Relaxed point defects in Li2CdSiS4 (Pmn21)

Each is one defect in a periodic cell, named by the atoms that it adds and removes. Nearby atoms may have rearranged, and its site needn't be the most stable one. Unless it was free, the lattice is the bulk crystal's, which may come from another functional.

Cd in place of one S atom (Cd9Li16S31Si8, charge -4), loosely relaxed in r2SCAN:
64
Lattice="7.6565 6.8024 -6.3442 7.6565 -6.8024 -6.3442 -7.6565 6.8024 -6.3442" pbc="T T T"
S 5.305 7.804 -17.025
S 7.604 4.703 -16.894
Li 5.657 5.701 -15.877
S 3.685 8.379 -13.99
S 3.813 2.05 -13.726
S 11.298 2.214 -13.701
S 1.64 5.66 -13.468
S 5.852 5.715 -13.418
S 7.537 2.786 -13.238
Li 13.386 1.24 -13.087
Li 1.714 1.129 -12.978
Li 9.307 1.213 -12.878
Cd 3.733 4.388 -12.735
Li 1.779 7.962 -12.673
Si 0.1 11.403 -12.69
Li 5.752 1.27 -12.606
Si 7.606 4.788 -12.649
Li 5.524 7.866 -12.497
S -0.028 4.396 -10.752
S 7.711 -1.547 -10.655
S 2.162 1.056 -10.5
S 9.599 1.291 -10.48
S 7.622 4.887 -10.512
S -2.15 7.939 -10.354
S 3.756 -2.616 -10.192
S 5.508 1.203 -10.217
S 3.696 4.207 -10.163
S 1.93 7.976 -10.235
S 11.474 -2.63 -10.094
S 5.252 7.81 -10.098
Si 11.411 2.052 -9.676
Li 1.948 -1.191 -9.589
Li 5.649 -1.221 -9.562
Si 3.71 2.159 -9.589
Li 9.653 -0.983 -9.525
Cd -0.156 1.982 -9.486
Cd 7.612 2.514 -9.534
Li 5.566 5.554 -9.484
Si 3.654 9.019 -9.48
Li -1.766 5.493 -9.441
Li 1.696 5.615 -9.395
Cd -0.135 9.179 -9.419
S -0.719 6.59 -7.589
S 7.591 -4.184 -7.463
S 3.646 2.013 -7.444
S 1.676 -1.064 -7.105
S 5.885 -1.143 -7.14
Cd -0.365 2.812 -7.053
S 6.052 5.591 -7.134
S 7.593 2.551 -6.973
S -5.805 5.496 -7.01
S 2.344 5.841 -7.037
Si 7.597 -2.313 -6.509
Cd -2.879 4.071 -6.541
Si 0.372 5.113 -6.485
Li 5.674 1.153 -6.434
Cd 3.787 -2.334 -6.27
Li 1.688 1.161 -6.261
Cd 4.056 4.247 -6.281
Cd -0.158 2.537 -4.32
S 2.168 1.05 -3.869
S 3.879 -2.627 -3.724
Si 3.818 2.118 -3.173
Li 2.009 -1.223 -3.052

Cd in place of one S atom (Cd9Li16S31Si8, charge +3, atomic moments summing to 0.5 μB), relaxed in r2SCAN:
64
Lattice="7.6565 6.8024 -6.3442 7.6565 -6.8024 -6.3442 -7.6565 6.8024 -6.3442" pbc="T T T"
S 7.68 4.765 -16.917
S 5.459 7.91 -16.658
Li 5.736 5.654 -15.829
S 3.832 2.009 -13.724
S 11.534 2.034 -13.696
S 3.856 8.86 -13.742
S 1.745 5.633 -13.443
S 5.978 5.681 -13.43
S 7.601 2.586 -13.32
Cd 3.971 4.31 -12.832
Li 1.84 8.054 -12.781
Li 1.882 1.154 -12.685
Li 13.479 1.172 -12.683
Si 7.669 4.615 -12.674
Li 5.777 7.955 -12.693
Si 0.089 11.454 -12.696
Li 5.778 1.184 -12.638
Li 9.565 1.614 -12.53
Li 2.08 5.734 -11.171
S 7.687 -2.029 -10.694
S -0.047 4.743 -10.597
S 7.64 4.744 -10.558
S 2.095 1.173 -10.265
S -2.151 7.997 -10.328
S 5.527 7.952 -10.287
S 3.762 -2.654 -10.153
S 9.719 1.167 -10.228
S 5.49 1.276 -10.24
S 11.49 -2.563 -10.061
S 3.704 4.328 -10.022
S 2.052 7.812 -10.033
Cd -0.097 2.328 -9.702
Li 5.641 -1.125 -9.623
Li 9.636 -1.124 -9.557
Li -2.052 5.681 -9.633
Li 1.957 -1.159 -9.491
Si 3.756 2.22 -9.474
Si 11.457 2.192 -9.527
Cd 7.641 2.473 -9.478
Li 5.715 5.661 -9.539
Si 3.847 8.947 -9.464
Cd -0.092 9.284 -9.525
Cd 1.721 5.453 -8.521
S 3.721 2.093 -7.35
S 5.954 -1.172 -7.183
S -1.737 5.683 -7.196
S 1.721 -1.175 -7.09
S 0.036 2.575 -7.111
S -5.879 5.662 -7.12
S 6.054 5.699 -7.136
S 7.68 -4.232 -6.993
S 7.61 2.604 -6.924
Cd 3.844 -2.414 -6.375
Si 7.633 -2.207 -6.429
Li 5.739 1.101 -6.415
Cd -3.876 4.338 -6.359
Si -0.229 4.501 -6.394
Li 1.839 1.1 -6.286
Cd 4.503 4.08 -6.101
S 2.089 1.167 -3.906
S 3.803 -2.59 -3.823
Li 1.949 -1.166 -3.204
Si 3.802 2.175 -3.16
Cd -0.014 2.427 -3.209

Cd in place of one S atom (Cd9Li16S31Si8, charge -1, atomic moments summing to 0.4 μB), loosely relaxed in r2SCAN:
64
Lattice="7.6565 6.8024 -6.3442 7.6565 -6.8024 -6.3442 -7.6565 6.8024 -6.3442" pbc="T T T"
S 7.643 4.742 -16.962
S 5.43 7.917 -16.858
Li 5.664 5.658 -16.008
S 3.773 2.056 -13.828
S 11.471 2.071 -13.793
S 4.033 8.957 -13.793
S 5.893 5.432 -13.592
S 1.702 5.71 -13.421
S 7.651 2.477 -13.316
Li 1.754 1.207 -12.914
Li 13.507 1.21 -12.922
Si 7.638 4.521 -12.774
Li 1.969 8.059 -12.767
Cd 3.718 4.316 -12.734
Li 9.585 1.232 -12.622
Li 5.684 1.292 -12.646
Li 5.539 7.513 -12.632
S -0.02 4.445 -10.67
S 7.635 4.764 -10.659
S 2.227 1.092 -10.518
S 7.639 -1.585 -10.429
S 5.465 7.944 -10.295
S -2.102 7.974 -10.339
S 2.062 7.967 -10.33
S 3.826 -2.582 -10.21
S 11.455 -2.569 -10.22
S 5.541 1.246 -10.238
S 9.771 1.241 -10.208
S 3.758 4.269 -10.182
Li 1.966 -1.162 -9.646
Si 3.768 2.222 -9.602
Si 11.546 2.232 -9.593
Li -1.825 5.606 -9.556
Li 1.787 5.593 -9.562
Li 5.671 5.628 -9.571
Si 3.77 8.987 -9.571
Li 5.585 -1.066 -9.46
Li 9.693 -1.073 -9.459
Cd 7.653 2.483 -9.536
Cd -0.022 9.232 -9.542
Cd 0.02 2.019 -9.418
S 3.652 2.125 -7.464
S 7.636 -4.139 -7.335
S 1.715 -1.339 -7.233
S -5.98 5.623 -7.178
S 5.924 5.61 -7.161
S 5.916 -1.095 -7.078
S 1.689 5.838 -7.119
S -1.765 5.896 -7.108
S 7.649 2.561 -6.985
Cd -0.139 2.482 -6.852
Cd 3.882 -2.458 -6.371
Si 7.636 -2.214 -6.429
Li 1.949 0.831 -6.412
Li 5.683 1.24 -6.423
Cd -3.775 4.503 -6.421
Cd 3.711 4.466 -6.432
Si 7.636 4.601 -6.398
Si -0.055 4.89 -6.216
S 2.139 1.174 -4.026
S 3.861 -2.521 -3.822
Cd -0.029 2.665 -3.704
Li 1.941 -1.136 -3.258
Si 3.834 2.192 -3.262

Cd in place of one S atom (Cd9Li16S31Si8, charge -3, atomic moments summing to 0.5 μB), loosely relaxed in r2SCAN:
64
Lattice="7.6565 6.8024 -6.3442 7.6565 -6.8024 -6.3442 -7.6565 6.8024 -6.3442" pbc="T T T"
S 7.622 4.686 -16.927
S 5.345 7.832 -16.942
Li 5.677 5.675 -15.909
S 3.585 8.409 -13.99
S 3.759 2.034 -13.784
S 11.39 2.187 -13.722
S 5.848 5.658 -13.463
S 1.637 5.639 -13.429
S 7.538 2.719 -13.287
Li 13.43 1.222 -12.976
Li 1.719 1.082 -12.941
Li 9.387 1.257 -12.896
Li 5.713 1.26 -12.661
Cd 3.731 4.349 -12.743
Si 7.602 4.729 -12.692
Si 0.123 11.399 -12.722
Li 5.412 7.815 -12.625
Li 1.723 7.939 -12.648
S -0.033 4.338 -10.71
S 7.745 -1.537 -10.552
S 7.618 4.852 -10.562
S 2.156 1.073 -10.475
S 9.619 1.3 -10.523
S -2.192 7.924 -10.359
S 5.509 1.214 -10.264
S 3.769 -2.578 -10.167
S 3.711 4.228 -10.178
S 5.341 7.9 -10.204
S 1.98 7.968 -10.222
S 11.48 -2.595 -10.134
Si 11.398 2.077 -9.673
Li 1.935 -1.188 -9.597
Si 3.732 2.18 -9.603
Li 5.643 -1.142 -9.53
Li 9.716 -0.921 -9.473
Cd 7.623 2.497 -9.55
Li -1.79 5.498 -9.515
Li 5.598 5.604 -9.532
Si 3.7 9.041 -9.496
Cd -0.139 9.165 -9.472
Li 1.689 5.593 -9.398
Cd -0.104 1.929 -9.345
S 3.684 2.04 -7.462
S -0.834 6.421 -7.52
S 7.598 -4.206 -7.439
S 6.093 5.63 -7.168
S 5.899 -1.156 -7.107
S 1.676 -1.114 -7.133
S 7.575 2.551 -6.992
S -5.762 5.467 -7.042
S 2.306 5.848 -7.031
Cd -0.454 2.832 -6.926
Si 7.6 -2.326 -6.466
Li 1.711 1.168 -6.429
Li 5.677 1.154 -6.431
Cd -2.966 3.993 -6.44
Si 0.396 5.082 -6.386
Cd 3.792 -2.355 -6.278
Cd 4.088 4.293 -6.327
S 2.084 1.156 -3.986
Cd -0.145 2.695 -3.916
S 3.86 -2.607 -3.731
Si 3.779 2.158 -3.225
Li 1.974 -1.163 -3.106

Cd in place of one Si atom (Cd9Li16S32Si7, charge -2), loosely relaxed in r2SCAN:
64
Lattice="7.6565 6.8024 -6.3442 7.6565 -6.8024 -6.3442 -7.6565 6.8024 -6.3442" pbc="T T T"
S 7.655 4.723 -16.958
S 5.49 7.949 -16.714
Li 5.693 5.645 -15.947
S 3.789 2.125 -13.81
S 11.521 2.124 -13.811
S 3.815 8.871 -13.798
S 5.941 5.578 -13.523
S 1.707 5.654 -13.382
S 7.655 2.535 -13.332
Li 1.883 1.147 -12.774
Li 13.428 1.147 -12.774
Si 7.656 4.577 -12.752
Li 5.759 7.896 -12.769
Li 1.876 7.995 -12.756
Li 5.701 1.159 -12.741
Li 9.61 1.159 -12.741
Cd 3.822 4.381 -12.739
Si -0.001 4.575 -12.671
S -0.001 4.665 -10.552
S 7.656 4.734 -10.625
S 2.165 1.146 -10.369
S -2.124 8.016 -10.36
S 2.122 8.015 -10.36
S 7.655 -1.948 -10.278
S 5.555 1.146 -10.3
S 9.757 1.146 -10.301
S 5.536 7.977 -10.321
S 3.829 -2.551 -10.211
S 11.482 -2.551 -10.211
S 3.868 4.214 -10.207
Li 1.961 -1.158 -9.603
Si 3.846 2.182 -9.577
Si 11.466 2.182 -9.577
Cd 7.656 2.411 -9.584
Li -2.002 5.663 -9.616
Li 2.001 5.662 -9.617
Li 5.7 5.663 -9.563
Si 3.835 9.027 -9.59
Li 5.691 -1.168 -9.459
Li 9.62 -1.168 -9.459
Cd -0.001 2.328 -9.49
Cd -0.001 9.208 -9.546
S 3.839 2.07 -7.454
S -2.004 5.857 -7.324
S 2.003 5.857 -7.324
S 1.714 -1.224 -7.178
S -5.963 5.628 -7.15
S -0.001 2.193 -7.062
S 5.962 5.628 -7.15
S 7.655 -4.249 -6.982
S 5.948 -1.148 -7.038
S 7.655 2.572 -7.02
Cd 3.833 -2.422 -6.395
Li 1.895 1.094 -6.424
Li 5.778 1.193 -6.411
Cd -3.762 4.428 -6.447
Cd 3.76 4.43 -6.447
Cd 0 4.625 -6.435
Si 7.656 4.61 -6.402
S 2.119 1.175 -3.977
S 3.787 -2.589 -3.863
Cd -0.002 2.537 -3.252
Li 1.956 -1.138 -3.219
Si 3.819 2.225 -3.245

Cd in place of one Si atom (Cd9Li16S32Si7, charge -1, atomic moments summing to 0.7 μB), loosely relaxed in r2SCAN:
64
Lattice="7.6565 6.8024 -6.3442 7.6565 -6.8024 -6.3442 -7.6565 6.8024 -6.3442" pbc="T T T"
S 7.656 4.723 -16.96
S 5.485 7.939 -16.718
Li 5.685 5.634 -15.953
S 3.792 2.099 -13.819
S 11.52 2.101 -13.82
S 3.857 8.889 -13.79
S 5.938 5.568 -13.532
S 1.713 5.65 -13.376
S 7.656 2.533 -13.34
Li 1.879 1.149 -12.772
Li 13.432 1.149 -12.772
Si 7.656 4.574 -12.758
Li 5.774 7.856 -12.752
Li 1.896 7.997 -12.764
Li 5.72 1.207 -12.712
Li 9.593 1.208 -12.712
Cd 3.825 4.364 -12.736
Si -0.001 4.584 -12.668
S 7.655 4.739 -10.633
S -0.002 4.67 -10.548
S 2.169 1.136 -10.374
S -2.13 8.022 -10.367
S 2.128 8.021 -10.366
S 7.659 -1.974 -10.278
S 5.553 1.158 -10.283
S 9.757 1.158 -10.283
S 5.55 7.972 -10.322
S 3.859 -2.548 -10.22
S 11.453 -2.548 -10.218
S 3.853 4.222 -10.198
Li 1.971 -1.168 -9.608
Si 3.833 2.19 -9.571
Si 11.477 2.19 -9.572
Cd -0.002 2.307 -9.568
Cd 7.655 2.433 -9.576
Li -1.99 5.674 -9.648
Li 1.986 5.673 -9.647
Li 5.704 5.656 -9.577
Si 3.846 9.025 -9.602
Cd -0.001 9.211 -9.553
Li 5.688 -1.136 -9.435
Li 9.626 -1.134 -9.432
S 3.797 2.086 -7.445
S -1.949 5.88 -7.316
S 1.947 5.88 -7.313
S 1.716 -1.234 -7.188
S -5.964 5.63 -7.158
S 5.962 5.63 -7.157
S -0.002 2.214 -7.113
S 7.655 -4.246 -6.962
S 5.942 -1.153 -7.034
S 7.655 2.562 -7.013
Cd 3.829 -2.437 -6.393
Li 1.879 1.055 -6.407
Li 5.759 1.194 -6.42
Cd -3.777 4.436 -6.449
Cd 3.775 4.436 -6.447
Cd -0.003 4.571 -6.391
Si 7.656 4.595 -6.397
S 2.105 1.169 -3.978
S 3.8 -2.58 -3.855
Si 3.809 2.222 -3.257
Li 1.95 -1.146 -3.233
Cd -0.001 2.498 -3.209

Si in place of one S atom (Cd8Li16S31Si9, charge -2), loosely relaxed in r2SCAN:
64
Lattice="7.6565 6.8024 -6.3442 7.6565 -6.8024 -6.3442 -7.6565 6.8024 -6.3442" pbc="T T T"
S 7.656 4.76 -16.915
S 5.493 7.948 -16.742
Li 5.654 5.654 -15.958
S 3.841 2.115 -13.758
S 11.471 2.116 -13.758
S 3.745 8.864 -13.813
S 5.937 5.642 -13.502
S 1.703 5.674 -13.441
S 7.656 2.607 -13.305
Li 1.795 1.218 -12.855
Li 13.518 1.22 -12.853
Li 5.764 1.244 -12.699
Li 9.548 1.243 -12.703
Cd 3.809 4.418 -12.723
Si 7.656 4.649 -12.726
Li 5.628 7.93 -12.672
Li 1.841 7.978 -12.701
S -0.001 4.507 -10.669
S 7.655 -1.816 -10.585
S 7.656 4.767 -10.594
S 2.165 1.145 -10.399
S 5.561 1.168 -10.307
S 9.753 1.167 -10.311
S -2.046 7.982 -10.285
S 2.048 7.981 -10.284
S 3.855 -2.613 -10.214
S 11.458 -2.613 -10.213
S 3.821 4.231 -10.168
S 5.406 7.822 -10.245
Li 2.003 -1.149 -9.613
Si 3.826 2.178 -9.592
Si 11.487 2.177 -9.593
Cd 7.658 2.43 -9.554
Li -1.861 5.594 -9.6
Li 1.859 5.594 -9.599
Li 5.69 -1.171 -9.503
Li 9.622 -1.17 -9.504
Li 5.689 5.579 -9.471
Si -3.791 8.967 -9.542
Si 3.792 8.967 -9.542
Cd 0.001 9.268 -9.508
Cd 0.004 2.262 -9.258
S 3.902 2.064 -7.467
S 7.656 -4.19 -7.337
S 1.717 -1.159 -7.157
S 1.704 5.848 -7.192
S -1.701 5.851 -7.193
S 5.952 -1.129 -7.096
S -5.916 5.604 -7.074
S 5.919 5.608 -7.075
S 7.654 2.58 -6.99
Si -0.013 2.536 -6.807
Cd 3.845 -2.384 -6.378
Si 7.656 -2.291 -6.45
Li 5.809 1.176 -6.358
Cd -3.605 4.367 -6.45
Cd 3.615 4.374 -6.449
Si 7.657 4.615 -6.36
Si 0 4.714 -6.398
Li 2.014 1.133 -6.331
Cd 0.003 2.405 -4.154
S 2.254 1.018 -3.904
S 3.834 -2.571 -3.823
Li 1.966 -1.224 -3.126

Si in place of one S atom (Cd8Li16S31Si9, charge -1, atomic moments summing to 0.4 μB), loosely relaxed in r2SCAN:
64
Lattice="7.6565 6.8024 -6.3442 7.6565 -6.8024 -6.3442 -7.6565 6.8024 -6.3442" pbc="T T T"
S 7.656 4.738 -16.928
S 5.519 7.962 -16.749
Li 5.671 5.658 -15.965
S 3.832 2.086 -13.764
S 11.48 2.086 -13.765
S 3.89 8.9 -13.787
S 5.937 5.563 -13.528
S 1.712 5.692 -13.448
S 7.656 2.536 -13.304
Li 1.778 1.241 -12.851
Li 13.534 1.241 -12.85
Li 5.746 1.215 -12.67
Li 9.566 1.215 -12.671
Cd 3.781 4.383 -12.725
Si 7.656 4.578 -12.739
Li 1.906 8.008 -12.732
Li 5.666 7.758 -12.645
S -0.001 4.567 -10.674
S 7.656 -1.821 -10.58
S 7.656 4.749 -10.614
S 2.137 1.159 -10.405
S 5.533 1.181 -10.263
S 9.779 1.181 -10.264
S 5.443 7.863 -10.26
S -2.075 7.982 -10.304
S 2.074 7.982 -10.304
S 3.853 -2.594 -10.198
S 11.459 -2.594 -10.198
S 3.813 4.243 -10.168
Li 1.985 -1.144 -9.621
Si 3.789 2.197 -9.577
Si 11.523 2.197 -9.577
Cd 7.656 2.432 -9.551
Li -1.874 5.615 -9.605
Li 1.873 5.615 -9.605
Li 5.678 -1.151 -9.497
Li 9.634 -1.15 -9.497
Li 5.699 5.588 -9.508
Si 3.796 8.983 -9.546
Cd 0 9.241 -9.517
Cd 0 2.314 -9.352
S 3.764 2.098 -7.442
S 7.656 -4.157 -7.332
S 1.718 -1.24 -7.184
S -1.727 5.795 -7.175
S 1.726 5.795 -7.175
S 5.943 -1.111 -7.104
S -5.943 5.633 -7.105
S 5.943 5.634 -7.104
S 7.656 2.574 -6.991
Si 0 2.539 -6.851
Si 7.656 -2.249 -6.455
Cd 3.875 -2.419 -6.38
Li 5.748 1.206 -6.389
Cd -3.746 4.427 -6.42
Cd 3.746 4.427 -6.42
Si 7.656 4.607 -6.366
Si 0 4.766 -6.382
Li 1.99 0.954 -6.301
Cd 0 2.434 -4.016
S 2.213 1.061 -3.917
S 3.842 -2.559 -3.823
Li 1.957 -1.214 -3.164
Si 3.859 2.181 -3.201

Si in place of one Li atom (Cd8Li15S32Si9, charge +3), relaxed in r2SCAN:
64
Lattice="7.6565 6.8024 -6.3442 7.6565 -6.8024 -6.3442 -7.6565 6.8024 -6.3442" pbc="T T T"
S 7.602 4.824 -16.909
S 5.472 7.95 -16.669
Li 5.604 5.642 -15.925
S 11.482 2.089 -13.795
S 3.79 8.901 -13.784
S 3.701 1.992 -13.678
S 1.772 5.587 -13.496
S 5.965 5.655 -13.55
S 7.614 2.579 -13.358
Li 9.523 1.174 -12.753
Si 7.66 4.619 -12.766
Li 5.741 7.949 -12.766
Li 5.85 1.092 -12.724
Li 13.345 1.136 -12.713
Si 1.907 1.22 -12.741
Cd 3.924 4.507 -12.692
Si 0.12 4.592 -12.663
Li 1.87 7.983 -12.724
S 7.639 -2.095 -10.614
S 2.107 1.238 -10.565
S 0.12 4.678 -10.568
S 7.649 4.797 -10.644
S 5.595 1.141 -10.344
S 9.742 1.175 -10.316
S 5.461 7.947 -10.348
S -2.143 7.961 -10.264
S 2.074 7.998 -10.317
S 11.412 -2.64 -10.155
S 3.821 -2.537 -10.184
S 3.875 4.265 -10.183
Li 1.95 -1.184 -9.599
Li 9.568 -1.145 -9.598
Si 3.957 2.248 -9.649
Si 11.435 2.213 -9.566
Cd 7.689 2.502 -9.628
Li -1.907 5.611 -9.628
Li 5.734 5.68 -9.553
Si 3.786 9.023 -9.569
Cd 0.003 9.282 -9.557
Li 5.72 -1.191 -9.539
Cd -0.228 2.451 -9.471
Li 2.01 5.705 -9.506
S 3.79 1.97 -7.563
S 1.713 -1.174 -7.201
S -1.643 5.638 -7.209
S 6.029 -1.367 -7.126
S 1.756 5.622 -7.11
S 5.853 5.676 -7.124
S 7.819 -4.419 -6.988
S 0.012 2.543 -6.977
S 7.761 2.767 -7.049
S -5.961 5.952 -7.042
Li 5.851 1.129 -6.462
Cd 3.768 -2.445 -6.36
Li 1.855 1.091 -6.424
Cd 3.786 4.271 -6.411
Si 0.041 4.601 -6.398
Cd -3.593 4.313 -6.338
Si 7.529 4.721 -6.31
S 2.072 1.071 -3.984
S 3.835 -2.551 -3.815
Cd -0.067 2.355 -3.444
Si 3.751 2.131 -3.315
Li 1.959 -1.201 -3.242

Si in place of one Cd atom (Cd7Li16S32Si9, charge +2), loosely relaxed in r2SCAN:
64
Lattice="7.6565 6.8024 -6.3442 7.6565 -6.8024 -6.3442 -7.6565 6.8024 -6.3442" pbc="T T T"
S 7.658 4.682 -16.986
S 5.902 8.183 -16.535
Li 5.763 5.597 -15.914
Si 3.914 9.118 -15.836
S 3.786 2.03 -13.801
S 11.533 2.031 -13.802
S 3.898 8.911 -13.746
S 5.958 5.605 -13.504
S 1.695 5.595 -13.383
S 7.659 2.528 -13.327
Li 1.839 1.114 -12.75
Li 13.479 1.114 -12.753
Cd 3.868 4.328 -12.779
Li 5.821 7.908 -12.792
Li 1.89 7.985 -12.76
Li 5.739 1.204 -12.731
Li 9.58 1.203 -12.732
Si 7.659 4.568 -12.739
S 7.659 4.682 -10.613
S 0.001 4.462 -10.499
S 5.535 7.96 -10.381
S 5.312 1.14 -10.31
S 10.004 1.138 -10.311
S -2.116 7.994 -10.347
S 2.12 7.993 -10.347
S 1.762 1.376 -10.193
S 3.792 4.288 -10.199
S 3.843 -2.55 -10.144
S 11.473 -2.551 -10.144
Li 1.896 -1.201 -9.572
Cd 7.659 2.367 -9.627
Si 0.006 2.526 -9.576
Li -1.965 5.716 -9.583
Li 1.968 5.714 -9.583
Li 5.72 5.652 -9.57
Si 3.841 8.997 -9.584
Li 5.741 -1.198 -9.539
Li 9.575 -1.199 -9.537
Si 3.745 2.316 -9.491
Cd 0.003 9.208 -9.542
S 3.765 2.108 -7.401
S 0.002 2.654 -7.401
S 1.702 -1.197 -7.16
S -1.737 5.708 -7.19
S 1.74 5.707 -7.189
S 7.659 -4.303 -7.062
S 7.659 2.532 -7.075
S -5.942 5.62 -7.144
S 5.946 5.62 -7.144
S 5.966 -1.207 -7.041
Si 0.001 4.732 -6.524
Cd 3.793 -2.473 -6.436
Si 7.658 -2.307 -6.43
Li 1.842 1.105 -6.448
Li 5.772 1.182 -6.417
Si 7.659 4.566 -6.422
Cd -3.823 4.42 -6.342
Cd 3.827 4.419 -6.342
S 0.002 4.632 -4.408
S 2.126 1.157 -4.037
S 3.868 -2.515 -3.855
Cd 0.003 2.338 -3.278
Li 1.941 -1.15 -3.226
Si 3.82 2.193 -3.239

Si in place of one Cd atom (Cd7Li16S32Si9, charge +1, atomic moments summing to 0.5 μB), relaxed in r2SCAN:
64
Lattice="7.6565 6.8024 -6.3442 7.6565 -6.8024 -6.3442 -7.6565 6.8024 -6.3442" pbc="T T T"
S 7.658 4.745 -16.958
S 5.626 8.158 -16.564
Li 5.726 5.68 -15.934
S 3.808 2.047 -13.8
S 11.51 2.048 -13.801
S 3.805 8.901 -13.752
S 5.954 5.636 -13.516
S 1.689 5.569 -13.375
S 7.659 2.569 -13.345
Li 5.791 7.957 -12.835
Li 1.885 1.138 -12.701
Li 13.432 1.138 -12.701
Li 5.775 1.186 -12.736
Li 9.543 1.186 -12.737
Cd 3.884 4.342 -12.748
Si 7.659 4.608 -12.745
Li 1.848 7.97 -12.739
S 7.659 4.735 -10.623
S 0.002 4.409 -10.494
S 5.522 7.975 -10.388
S 5.513 1.14 -10.299
S 9.804 1.14 -10.3
S -2.103 7.98 -10.325
S 2.107 7.98 -10.326
S 3.836 -2.546 -10.155
S 11.481 -2.546 -10.155
S 2.035 1.356 -10.22
S 3.887 4.276 -10.181
Si 0.002 2.359 -9.665
Li 1.934 -1.122 -9.59
Cd 7.659 2.415 -9.608
Li -1.979 5.641 -9.598
Li 1.984 5.641 -9.598
Li 5.742 5.683 -9.556
Si 3.827 9.005 -9.583
Cd 0.002 9.249 -9.556
Li 5.767 -1.207 -9.538
Li 9.55 -1.207 -9.537
Si 3.885 2.267 -9.519
Si 11.433 2.268 -9.519
S 3.855 2.098 -7.407
S 0.002 2.619 -7.433
S 1.706 -1.167 -7.172
S -1.731 5.676 -7.194
S 1.736 5.675 -7.194
S -5.945 5.657 -7.128
S 5.949 5.657 -7.128
S 7.659 -4.334 -7.04
S 5.972 -1.233 -7.032
S 7.659 2.584 -7.039
Li 1.869 1.155 -6.49
Si 0.002 4.662 -6.54
Cd 3.777 -2.46 -6.405
Si 7.659 -2.336 -6.384
Li 5.813 1.167 -6.395
Cd -3.837 4.404 -6.363
Cd 3.841 4.403 -6.363
Si 7.659 4.609 -6.394
S 0.002 4.605 -4.414
S 2.139 1.172 -4.043
S 3.774 -2.526 -3.838
Cd 0.002 2.331 -3.259
Li 1.919 -1.12 -3.212
Si 3.834 2.203 -3.238
